Relaxed surfaces of CuAsTeSe (Pnma)

Miller indices refer to the conventional cell with roughly a = 6.5 Å, b = 3.9 Å, c = 15.2 Å. A slab's termination, or an adsorbate's site, needn't be the most stable one. Unless it was free, the lattice is the bulk crystal's, which may come from another functional.

A (001) slab (4 As, 4 Cu, 4 Se and 4 Te atoms), relaxed in r2SCAN+rVV10:
16
Lattice="3.9543 0 0 0 6.4807 0 0 0 27.0595" pbc="T T F"
Te 0.989 5.805 7.157
Se 2.966 2.655 7.777
Cu 0.989 1.55 8.347
As 2.966 4.854 8.716
As 0.989 1.644 10.697
Se 0.989 3.988 11.179
Te 2.966 0.742 12.342
Cu 2.966 4.706 12.272
Te 2.966 3.982 14.718
Cu 2.966 1.466 14.787
Se 0.989 0.747 15.881
As 0.989 4.884 16.363
As 2.966 1.614 18.344
Cu 0.989 4.791 18.712
Se 2.966 5.895 19.283
Te 0.989 2.564 19.903
